Relaxed surfaces of Hg3Y2Na2 (P4mm)

Miller indices refer to the conventional cell with roughly a = 3.7 Å, c = 26.8 Å. A slab's termination, or an adsorbate's site, needn't be the most stable one. Unless it was free, the lattice is the bulk crystal's, which may come from another functional.

A (001) slab (6 Hg, 4 Na and 4 Y atoms), relaxed in r2SCAN+rVV10 with the first 9 atoms held:
14
Lattice="3.6775 0 0 0 3.6775 0 0 0 40.0066" pbc="T T F"
Hg 0 0 12.269
Y 1.839 1.839 13.993
Hg 0 0 15.868
Y 1.839 1.839 17.7
Hg 0 0 19.547
Y 1.839 1.839 21.398
Hg 0 0 23.236
Y 1.839 1.839 25.104
Hg 0 0 26.843
Na 0 0 7.653
Na 1.839 1.839 10.382
Na 1.839 1.839 28.722
Hg 0 0 30.57
Na 1.839 1.839 32.372

A (110) slab (24 Hg, 16 Na and 16 Y atoms), relaxed in r2SCAN+rVV10:
56
Lattice="5.2008 0 0 0 27.3876 0 0 0 23.1011" pbc="T T F"
Na 0 16.378 6.824
Na 0 20.059 7.523
Na 0 25.727 7.542
Y 0 5.628 7.595
Y 0 9.242 7.594
Y 0 12.89 7.648
Na 2.6 22.964 7.597
Y 0 1.963 7.71
Hg 2.6 3.784 7.737
Hg 2.6 7.458 7.701
Hg 2.6 14.749 7.737
Hg 2.6 0.193 7.781
Hg 2.6 11.116 7.76
Hg 2.6 17.834 7.817
Hg 0 17.93 9.693
Hg 0 14.804 9.947
Hg 0 0.204 10.204
Hg 0 3.863 10.216
Hg 0 7.48 10.207
Hg 0 11.091 10.201
Na 0 22.787 10.216
Y 2.6 1.96 10.293
Y 2.6 5.66 10.277
Y 2.6 9.295 10.282
Y 2.6 13.014 10.311
Na 2.6 19.899 10.277
Na 2.6 25.68 10.296
Na 2.6 16.483 10.551
Na 0 16.483 12.551
Y 0 1.96 12.808
Y 0 5.66 12.824
Y 0 9.295 12.819
Y 0 13.014 12.79
Na 0 19.899 12.824
Na 0 25.68 12.805
Hg 2.6 0.204 12.897
Hg 2.6 3.863 12.885
Hg 2.6 7.48 12.894
Hg 2.6 11.091 12.9
Na 2.6 22.787 12.885
Hg 2.6 14.804 13.154
Hg 2.6 17.93 13.408
Hg 0 0.193 15.32
Hg 0 11.116 15.341
Hg 0 17.834 15.284
Y 2.6 1.963 15.391
Hg 0 3.784 15.365
Hg 0 7.458 15.4
Hg 0 14.749 15.364
Y 2.6 5.628 15.506
Y 2.6 9.242 15.507
Y 2.6 12.89 15.453
Na 0 22.964 15.504
Na 2.6 20.059 15.578
Na 2.6 25.727 15.559
Na 2.6 16.378 16.277

A (112) slab (30 Hg, 20 Na and 20 Y atoms), relaxed in r2SCAN+rVV10 with the first 32 atoms held:
70
Lattice="5.2008 0 0 0 27.877 0 0 0 29.615" pbc="T T F"
Hg 0 5.313 11.911
Na 2.6 21.016 12.246
Y 2.6 7.131 12.256
Hg 0 8.937 12.599
Na 0 23.719 12.759
Y 2.6 10.772 12.948
Hg 2.6 25.554 13.108
Hg 0 12.48 13.272
Y 0 27.248 13.43
Na 2.6 14.302 13.618
Hg 2.6 1.213 13.779
Hg 0 16.104 13.96
Y 0 3.013 14.121
Na 2.6 17.897 14.301
Hg 2.6 4.828 14.466
Y 0 6.646 14.811
Na 0 20.531 14.801
Hg 2.6 8.452 15.154
Na 2.6 23.234 15.314
Y 0 10.287 15.502
Hg 0 25.069 15.663
Hg 2.6 11.995 15.827
Y 2.6 26.762 15.984
Na 0 13.817 16.173
Hg 0 0.728 16.334
Hg 2.6 15.619 16.515
Y 2.6 2.528 16.676
Na 0 17.412 16.856
Hg 0 4.343 17.021
Y 2.6 6.16 17.366
Na 2.6 20.046 17.356
Hg 0 7.966 17.709
Na 0 24.922 7.451
Hg 2.6 26.675 8.056
Y 0 0.479 8.376
Hg 2.6 2.239 8.776
Y 0 4.062 8.991
Hg 2.6 5.808 9.433
Y 0 7.626 9.692
Na 0 21.632 9.668
Hg 2.6 9.409 10.128
Na 2.6 24.255 10.168
Y 0 11.207 10.427
Hg 0 26.096 10.462
Hg 2.6 12.997 10.818
Na 0 14.785 10.878
Y 2.6 27.761 10.925
Hg 0 1.761 11.214
Hg 2.6 16.4 11.542
Y 2.6 3.52 11.597
Na 0 18.329 11.669
Y 2.6 9.803 18.032
Na 0 22.774 17.979
Hg 2.6 24.619 18.157
Hg 0 11.517 18.514
Na 2.6 13.296 18.529
Y 0 26.351 18.506
Hg 2.6 0.279 18.82
Hg 0 14.86 19.217
Y 0 2.055 19.25
Hg 2.6 3.874 19.498
Na 2.6 16.794 19.454
Y 0 5.64 19.931
Na 0 19.455 20.022
Hg 2.6 7.471 20.182
Y 0 9.226 20.565
Hg 2.6 11.092 20.828
Hg 2.6 14.234 21.352
Na 0 12.615 21.687
Na 0 16.188 21.991

A (113) slab (30 Hg, 20 Na and 20 Y atoms), relaxed in r2SCAN+rVV10 with the first 43 atoms held:
70
Lattice="5.2008 0 0 2.6004 28.477 0 0 0 31.3183" pbc="T T F"
Na 2.6 19.861 11.898
Y 5.201 1.762 12.15
Hg 5.201 11.267 12.154
Hg 2.6 3.539 12.657
Na 2.6 13.051 12.662
Na 5.201 22.507 12.652
Y 5.201 5.318 13.163
Hg 5.201 14.815 13.165
Hg 2.6 24.303 13.164
Y 5.201 25.961 13.636
Hg 2.6 7.086 13.667
Na 2.6 16.57 13.665
Hg 2.6 27.765 14.15
Y 5.201 8.883 14.179
Na 5.201 19.149 14.399
Y 2.6 1.05 14.651
Hg 2.6 10.555 14.655
Hg 5.201 2.827 15.157
Na 5.201 12.338 15.163
Na 2.6 21.794 15.153
Y 2.6 4.606 15.664
Hg 2.6 14.103 15.666
Hg 5.201 23.591 15.664
Y 2.6 25.249 16.137
Hg 5.201 6.374 16.168
Na 5.201 15.858 16.166
Y 2.6 8.171 16.68
Hg 5.201 27.053 16.651
Na 2.6 18.436 16.9
Y 5.201 0.337 17.152
Hg 5.201 9.843 17.156
Hg 2.6 2.114 17.658
Na 2.6 11.626 17.664
Na 5.201 21.082 17.654
Y 5.201 3.894 18.165
Hg 5.201 13.39 18.167
Hg 2.6 22.879 18.165
Y 5.201 24.536 18.638
Hg 2.6 5.662 18.669
Na 2.6 15.146 18.666
Y 5.201 7.458 19.181
Hg 2.6 26.34 19.151
Na 5.201 17.724 19.401
Na 5.201 24.229 7.441
Hg 2.6 25.872 8.219
Y 5.201 27.51 8.686
Hg 5.201 0.746 9.236
Y 2.6 2.549 9.628
Na 2.6 23.297 10.129
Hg 5.201 4.253 10.232
Y 2.6 6.037 10.649
Hg 5.201 25.108 10.589
Hg 5.201 7.769 11.243
Y 2.6 26.688 11.184
Hg 2.6 0.057 11.639
Y 2.6 9.536 11.7
Y 5.201 28.076 19.662
Hg 2.6 9.124 19.798
Na 5.201 10.893 19.968
Hg 5.201 1.407 20.075
Y 2.6 3.131 20.669
Hg 2.6 12.388 20.771
Hg 5.201 4.929 21.094
Na 5.201 14.283 21.206
Y 2.6 6.643 21.631
Na 2.6 16.776 21.977
Hg 5.201 8.491 22.067
Hg 5.201 11.553 22.872
Na 2.6 9.92 23.05
Na 2.6 13.429 23.678

A (221) slab (48 Hg, 32 Na and 32 Y atoms), relaxed in r2SCAN+rVV10 with the first 43 atoms held:
112
Lattice="5.2008 0 0 2.6004 54.8368 0 0 0 25.5627" pbc="T T F"
Hg 2.6 34.608 10.812
Y 5.201 36.456 10.899
Hg 2.6 38.293 10.987
Y 5.201 40.159 11.075
Hg 2.6 41.895 11.158
Na 5.201 43.747 11.246
Hg 2.6 45.58 11.333
Na 5.201 47.403 11.419
Na 2.6 50.081 11.546
Na 5.201 52.829 11.677
Y 2.6 1.58 11.847
Hg 2.6 54.695 11.765
Hg 5.201 3.453 11.936
Y 2.6 5.283 12.023
Hg 5.201 7.128 12.11
Y 2.6 8.976 12.198
Hg 5.201 10.813 12.285
Y 2.6 12.679 12.374
Hg 5.201 14.415 12.456
Na 2.6 16.267 12.544
Hg 5.201 18.1 12.631
Na 2.6 19.923 12.718
Na 5.201 22.601 12.845
Na 2.6 25.349 12.975
Hg 5.201 27.215 13.064
Y 2.6 28.936 13.146
Hg 5.201 30.81 13.235
Y 2.6 32.639 13.321
Hg 5.201 34.485 13.409
Y 2.6 36.333 13.497
Hg 5.201 38.169 13.584
Y 2.6 40.035 13.673
Hg 5.201 41.772 13.755
Na 2.6 43.624 13.843
Hg 5.201 45.457 13.93
Na 2.6 47.28 14.017
Na 5.201 49.958 14.144
Na 2.6 52.706 14.274
Y 5.201 1.456 14.444
Hg 5.201 54.571 14.363
Hg 2.6 3.33 14.533
Y 5.201 5.159 14.62
Hg 2.6 7.005 14.708
Na 5.201 23.115 7.497
Na 2.602 25.711 7.638
Hg 5.203 27.493 7.952
Y 2.601 29.267 8.01
Hg 5.202 31.077 8.12
Y 2.601 32.926 8.104
Hg 5.202 34.739 8.272
Y 2.601 36.569 8.288
Na 2.598 43.844 8.439
Hg 5.201 38.421 8.468
Y 2.6 40.244 8.542
Hg 5.199 42.045 8.627
Na 2.598 47.501 8.775
Na 5.2 50.282 8.836
Hg 5.197 45.587 8.865
Na 2.6 52.993 8.941
Hg 5.2 54.807 9.235
Y 5.2 1.734 9.31
Hg 2.6 3.558 9.409
Y 5.2 5.412 9.405
Hg 2.599 7.241 9.569
Y 5.2 9.069 9.583
Na 5.198 16.357 9.744
Hg 2.6 10.931 9.769
Y 5.2 12.753 9.838
Hg 2.6 14.56 9.934
Na 5.198 20.02 10.014
Na 2.6 22.695 10.116
Hg 2.595 18.104 10.154
Na 5.201 25.47 10.371
Hg 2.601 27.371 10.416
Y 5.201 29.092 10.571
Hg 2.6 30.998 10.633
Y 5.2 32.797 10.757
Y 5.201 8.819 14.763
Hg 2.6 10.629 14.894
Y 5.201 12.519 14.964
Na 5.214 16.083 14.983
Hg 2.606 14.29 15.148
Hg 2.619 17.852 15.284
Na 5.207 19.771 15.349
Na 2.603 22.548 15.598
Hg 2.599 27.099 15.592
Na 5.201 25.262 15.727
Y 5.2 28.861 15.684
Hg 2.6 30.685 15.757
Y 5.2 32.543 15.937
Hg 2.601 34.374 15.953
Y 5.201 36.197 16.112
Hg 2.601 38.061 16.1
Y 5.202 39.882 16.204
Hg 2.602 41.684 16.289
Hg 2.602 45.229 16.386
Na 5.203 43.456 16.645
Na 5.202 47.126 16.658
Na 2.601 49.898 16.862
Hg 2.6 54.444 16.889
Y 2.6 1.371 16.984
Na 5.201 52.61 17.014
Hg 5.201 3.194 17.062
Y 2.599 5.042 17.233
Hg 5.199 6.876 17.248
Y 2.598 8.683 17.414
Hg 5.196 10.541 17.395
Y 2.594 12.35 17.515
Hg 5.189 14.206 17.545
Hg 5.175 17.504 17.62
Na 2.585 19.479 17.92
Na 2.58 15.882 18.069

A (223) slab (48 Hg, 32 Na and 32 Y atoms), relaxed in r2SCAN+rVV10 with the first 51 atoms held:
112
Lattice="5.2008 0 0 2.6004 55.3279 0 0 0 27.4061" pbc="T T F"
Na 5.201 15.267 11.517
Hg 5.201 33.69 11.514
Na 5.201 52.116 11.512
Hg 2.6 17.084 11.776
Y 2.6 35.522 11.775
Hg 2.6 53.965 11.775
Y 2.6 0.344 12.018
Na 5.201 18.891 12.033
Hg 5.201 37.342 12.034
Hg 5.201 2.201 12.283
Y 2.6 39.191 12.298
Na 2.6 21.545 12.411
Y 2.6 4.014 12.541
Hg 5.201 40.912 12.543
Hg 5.201 5.843 12.801
Na 5.201 24.268 12.799
Na 2.6 42.748 12.804
Y 2.6 7.674 13.062
Hg 2.6 26.118 13.062
Hg 5.201 44.564 13.063
Hg 5.201 9.494 13.321
Y 5.201 27.824 13.305
Na 2.6 46.371 13.32
Y 2.6 11.344 13.585
Hg 2.6 29.681 13.57
Na 5.201 49.025 13.698
Hg 5.201 13.065 13.83
Y 5.201 31.494 13.828
Na 2.6 14.901 14.091
Hg 2.6 33.323 14.088
Na 2.6 51.749 14.086
Hg 5.201 16.717 14.35
Y 5.201 35.155 14.349
Hg 5.201 53.598 14.349
Na 2.6 18.524 14.607
Hg 2.6 36.975 14.609
Y 2.6 55.305 14.592
Hg 2.6 1.834 14.857
Y 5.201 38.824 14.872
Na 5.201 21.178 14.985
Y 5.201 3.647 15.115
Hg 2.6 40.546 15.117
Hg 2.6 5.476 15.376
Na 2.6 23.902 15.373
Na 5.201 42.381 15.379
Y 5.201 7.308 15.637
Hg 5.201 25.751 15.637
Hg 2.6 44.198 15.637
Hg 2.6 9.128 15.896
Y 2.6 27.457 15.88
Na 5.201 46.005 15.895
Na 5.201 25.22 7.41
Hg 2.601 26.997 7.95
Y 5.201 28.672 8.23
Hg 2.601 30.456 8.519
Y 5.201 32.301 8.655
Na 2.601 52.616 8.76
Hg 2.601 34.07 8.995
Y 5.201 35.891 9.187
Hg 5.201 54.408 9.223
Y 5.201 0.763 9.51
Hg 2.6 37.718 9.539
Hg 2.601 2.559 9.789
Na 5.201 22.042 9.808
Y 5.2 39.523 9.784
Y 5.201 4.415 9.95
Hg 2.599 41.311 10.046
Na 5.199 43.111 10.019
Na 2.6 24.697 10.185
Hg 2.601 6.207 10.282
Hg 5.2 26.517 10.417
Y 5.202 8.03 10.47
Hg 2.596 44.798 10.6
Na 5.198 46.7 10.671
Hg 2.602 9.862 10.83
Y 2.6 28.24 10.766
Hg 5.2 30.123 11.002
Y 5.202 11.669 11.068
Na 2.599 49.382 11.055
Hg 2.602 13.45 11.333
Y 2.6 31.9 11.292
Hg 5.2 29.301 16.07
Y 5.202 10.967 16.158
Y 2.6 31.128 16.415
Na 2.6 48.706 16.399
Hg 2.602 12.702 16.504
Na 5.205 14.5 16.511
Hg 5.2 32.96 16.604
Na 5.201 51.396 16.791
Hg 2.606 16.233 16.939
Y 2.6 34.766 16.937
Hg 2.601 53.246 16.867
Hg 5.2 36.626 17.107
Y 5.201 54.986 17.115
Na 5.203 18.094 17.222
Hg 5.201 1.468 17.357
Y 2.6 38.431 17.376
Hg 5.2 40.212 17.632
Y 2.6 3.289 17.707
Na 2.602 20.768 17.656
Hg 5.2 5.112 17.893
Hg 5.199 43.735 18.063
Y 2.6 6.907 18.221
Na 2.599 41.938 18.153
Hg 5.201 8.765 18.401
Na 2.6 45.536 18.515
Y 2.6 10.545 18.682
Hg 5.2 12.385 18.891
Na 5.2 48.135 18.961
Hg 5.197 15.639 19.289
Na 2.598 14 19.563
Na 2.598 17.576 19.734

A (001) slab (6 Hg, 4 Na and 4 Y atoms), relaxed in r2SCAN+rVV10 with the first 9 atoms held:
14
Lattice="3.6775 0 0 0 3.6775 0 0 0 39.9367" pbc="T T F"
Hg 0 0 13.117
Y 1.839 1.839 14.949
Hg 0 0 16.797
Y 1.839 1.839 18.647
Hg 0 0 20.485
Y 1.839 1.839 22.353
Hg 0 0 24.092
Na 1.839 1.839 25.946
Hg 0 0 27.781
Na 1.839 1.839 7.686
Hg 0 0 9.52
Y 1.839 1.839 11.238
Na 1.839 1.839 29.597
Na 0 0 32.256

A (111) slab (24 Hg, 16 Na and 16 Y atoms), relaxed in r2SCAN+rVV10 with the first 22 atoms held:
56
Lattice="5.2008 0 0 2.6004 27.5107 0 0 0 25.3949" pbc="T T F"
Hg 2.6 2.95 10.756
Y 5.201 4.773 10.929
Hg 2.6 6.613 11.103
Y 5.201 8.455 11.278
Hg 2.6 10.285 11.452
Y 5.201 12.144 11.629
Hg 2.6 13.875 11.793
Na 5.201 15.721 11.968
Hg 2.6 17.548 12.142
Na 5.201 19.365 12.314
Na 2.6 22.034 12.567
Na 5.201 24.772 12.827
Hg 2.6 26.632 13.004
Y 2.6 0.837 13.167
Hg 5.201 2.704 13.344
Y 2.6 4.528 13.517
Hg 5.201 6.367 13.692
Y 2.6 8.209 13.867
Hg 5.201 10.039 14.041
Y 2.6 11.899 14.217
Hg 5.201 13.629 14.382
Na 2.6 15.475 14.557
Na 5.201 25.418 7.404
Hg 2.6 27.231 7.845
Y 2.6 1.404 8.045
Hg 5.201 3.198 8.25
Y 2.6 5.065 8.324
Hg 5.201 6.865 8.573
Y 2.6 8.695 8.676
Hg 5.201 10.539 8.941
Y 2.6 12.354 9.102
Na 2.6 15.951 9.172
Hg 5.201 14.155 9.282
Hg 5.201 17.662 9.667
Na 2.6 19.572 9.656
Na 5.201 22.287 9.898
Na 2.6 25.027 10.183
Hg 5.201 26.871 10.341
Y 5.201 1.091 10.604
Hg 5.201 17.271 14.743
Na 2.6 19.182 14.891
Na 5.201 21.885 15.293
Na 2.6 24.553 15.548
Hg 5.201 26.398 15.529
Y 5.201 0.639 15.699
Hg 2.6 2.46 15.857
Y 5.201 4.301 16.123
Hg 2.6 6.131 16.224
Y 5.201 7.947 16.47
Hg 2.6 9.807 16.554
Y 5.201 11.625 16.737
Hg 2.6 13.414 16.909
Hg 2.6 16.995 17.145
Na 5.201 15.172 17.356
Na 5.201 18.798 17.531
Na 2.6 21.406 17.882

A (223) slab (48 Hg, 32 Na and 32 Y atoms), relaxed in r2SCAN+rVV10 with the first 45 atoms held:
112
Lattice="5.2008 0 0 2.6004 55.3279 0 0 0 25.3415" pbc="T T F"
Hg 2.6 10.594 10.747
Y 2.6 28.924 10.731
Na 5.201 47.471 10.746
Y 5.201 12.444 11.01
Hg 5.201 30.781 10.995
Na 2.6 50.125 11.124
Hg 2.6 14.165 11.255
Y 2.6 32.594 11.254
Na 5.201 16.001 11.517
Hg 5.201 34.423 11.514
Na 5.201 52.849 11.512
Hg 2.6 17.817 11.776
Y 2.6 36.255 11.775
Hg 2.6 54.698 11.775
Y 2.6 1.077 12.018
Na 5.201 19.624 12.033
Hg 5.201 38.075 12.034
Hg 5.201 2.934 12.283
Y 2.6 39.924 12.298
Na 2.6 22.278 12.411
Y 2.6 4.747 12.541
Hg 5.201 41.646 12.543
Hg 5.201 6.576 12.801
Na 5.201 25.002 12.799
Na 2.6 43.481 12.804
Y 2.6 8.408 13.062
Hg 2.6 26.851 13.062
Hg 5.201 45.298 13.063
Hg 5.201 10.228 13.321
Y 5.201 28.557 13.305
Na 2.6 47.105 13.32
Y 2.6 12.077 13.585
Hg 2.6 30.414 13.57
Na 5.201 49.759 13.698
Hg 5.201 13.798 13.83
Y 5.201 32.227 13.828
Na 2.6 15.634 14.091
Hg 2.6 34.057 14.088
Na 2.6 52.482 14.086
Hg 5.201 17.45 14.35
Y 5.201 35.888 14.349
Hg 5.201 54.332 14.349
Y 5.201 0.71 14.592
Na 2.6 19.257 14.607
Hg 2.6 37.708 14.609
Na 5.201 25.901 7.411
Na 2.6 43.871 7.709
Hg 5.201 7.432 7.818
Hg 2.6 27.692 7.915
Y 2.6 9.104 8.02
Na 2.6 47.736 8.036
Y 5.201 29.367 8.21
Hg 5.201 45.879 8.206
Hg 5.201 10.933 8.318
Na 5.201 50.527 8.438
Y 2.6 12.779 8.494
Hg 2.6 31.153 8.499
Hg 5.201 14.551 8.75
Na 2.6 16.36 8.745
Y 5.201 33.01 8.667
Na 2.6 53.256 8.81
Hg 2.6 34.796 8.995
Y 5.201 36.625 9.194
Hg 5.201 18.062 9.321
Hg 5.201 55.042 9.272
Na 2.6 19.958 9.381
Y 5.201 1.461 9.518
Hg 2.6 38.449 9.534
Y 5.201 40.271 9.73
Hg 2.6 3.297 9.798
Na 5.201 22.656 9.759
Y 5.201 5.117 9.896
Hg 2.6 41.928 10.012
Hg 2.6 6.857 10.161
Na 2.6 25.378 10.164
Na 5.201 43.769 10.33
Hg 5.201 27.214 10.411
Hg 2.6 45.647 10.424
Y 5.201 8.717 10.531
Hg 2.6 2.592 14.818
Y 5.201 39.584 14.864
Y 5.201 4.463 15.077
Na 5.201 21.968 15.116
Hg 2.6 41.289 15.202
Hg 2.6 6.327 15.479
Na 2.6 24.646 15.505
Na 5.201 43.102 15.488
Hg 2.6 44.87 15.47
Hg 5.201 26.492 15.571
Y 5.201 8.015 15.677
Hg 2.6 9.86 15.811
Y 2.6 28.231 15.823
Na 5.201 46.738 15.947
Y 5.201 11.69 16.086
Hg 5.201 30.038 16.071
Hg 2.6 13.465 16.344
Y 2.6 31.856 16.421
Na 2.6 49.493 16.405
Hg 5.201 33.695 16.609
Hg 2.6 16.992 16.773
Na 5.201 52.177 16.798
Na 5.201 15.193 16.867
Y 2.6 35.464 16.946
Hg 2.6 54.007 16.873
Y 2.6 0.448 17.103
Hg 5.201 37.309 17.093
Na 5.201 18.791 17.233
Hg 5.201 2.332 17.326
Y 2.6 39.104 17.371
Y 2.6 4.07 17.478
Hg 5.201 40.804 17.606
Na 2.6 21.393 17.677

A (104) slab (24 Hg, 16 Na and 16 Y atoms), relaxed in r2SCAN+rVV10 with the first 29 atoms held:
56
Lattice="3.6775 0 0 0 31.088 0 0 0 30.2769" pbc="T T F"
Hg 0 4.764 11.898
Hg 0 12.931 12.11
Na 1.839 25.184 12.43
Y 1.839 2.266 12.644
Na 0 21.891 12.748
Y 1.839 10.529 12.908
Na 1.839 18.659 13.1
Hg 0 30.871 13.397
Hg 0 8.014 13.644
Hg 0 16.181 13.856
Y 1.839 28.349 14.13
Y 1.839 5.524 14.394
Na 1.839 13.695 14.608
Hg 0 25.96 14.934
Hg 0 3.024 15.138
Hg 0 11.191 15.35
Na 1.839 23.444 15.67
Y 1.839 0.526 15.884
Na 0 20.151 15.988
Y 1.839 8.789 16.147
Na 1.839 16.919 16.339
Hg 0 29.131 16.637
Hg 0 6.274 16.883
Hg 0 14.441 17.096
Y 1.839 26.608 17.369
Y 1.839 3.784 17.633
Na 1.839 11.955 17.847
Hg 0 24.22 18.174
Hg 0 1.284 18.378
Y 1.839 0.711 7.791
Hg 0 29.528 8.528
Hg 0 6.598 8.782
Na 1.839 27.007 9.115
Y 1.839 4.14 9.405
Na 0 23.488 9.545
Na 1.839 20.007 9.888
Hg 0 1.675 10.048
Hg 0 9.712 10.502
Hg 0 17.603 10.943
Y 1.839 30.145 10.945
Y 1.839 7.303 11.138
Na 1.839 15.126 11.058
Hg 0 27.724 11.685
Hg 0 9.464 18.619
Na 1.839 21.886 19.034
Y 1.839 29.838 19.09
Na 0 18.45 19.187
Y 1.839 7.053 19.336
Na 1.839 15.151 19.612
Hg 0 27.372 19.724
Hg 0 4.45 20.234
Hg 0 12.621 20.162
Y 1.839 2.054 20.749
Na 1.839 10.191 21.256
Hg 0 7.676 21.759
Y 1.839 5.409 22.48

A (105) slab (24 Hg, 16 Na and 16 Y atoms), relaxed in r2SCAN+rVV10 with the first 22 atoms held:
56
Lattice="3.6775 0 0 0 32.9875 0 0 0 27.5999" pbc="T T F"
Na 0 23.09 11.748
Y 1.839 6.641 11.778
Na 1.839 19.839 11.78
Na 1.839 26.399 11.754
Hg 0 4.08 12.273
Hg 0 17.299 12.289
Y 1.839 1.521 12.77
Na 1.839 14.751 12.793
Hg 0 12.187 13.286
Hg 0 31.963 13.275
Y 1.839 9.718 13.844
Y 1.839 29.381 13.756
Hg 0 7.142 14.329
Hg 0 26.925 14.322
Y 1.839 4.591 14.831
Na 1.839 17.789 14.833
Na 0 21.04 14.801
Na 1.839 24.349 14.808
Hg 0 2.03 15.326
Hg 0 15.249 15.342
Na 1.839 12.701 15.846
Y 1.839 32.459 15.823
Y 1.839 0.455 7.788
Hg 0 31.113 8.302
Hg 0 11.183 8.385
Na 1.839 28.538 8.648
Y 1.839 8.671 8.685
Na 1.839 21.437 8.723
Na 0 24.971 8.712
Hg 0 6.252 9.293
Na 1.839 16.432 9.473
Hg 0 18.932 9.543
Y 1.839 3.737 9.658
Hg 0 1.249 10.106
Hg 0 14.102 10.268
Y 1.839 11.72 10.811
Y 1.839 31.499 10.758
Hg 0 9.126 11.237
Hg 0 29.02 11.265
Hg 0 10.109 16.367
Hg 0 29.965 16.381
Y 1.839 7.62 16.839
Y 1.839 27.363 16.807
Hg 0 25.004 17.44
Hg 0 4.866 17.489
Na 0 19.083 17.826
Y 1.839 2.38 17.942
Na 1.839 15.725 17.898
Na 1.839 22.566 18.021
Hg 0 13.128 18.219
Hg 0 32.852 18.307
Y 1.839 30.431 18.919
Na 1.839 10.573 19.037
Hg 0 27.921 19.231
Hg 0 8.002 19.293
Y 1.839 5.676 19.8
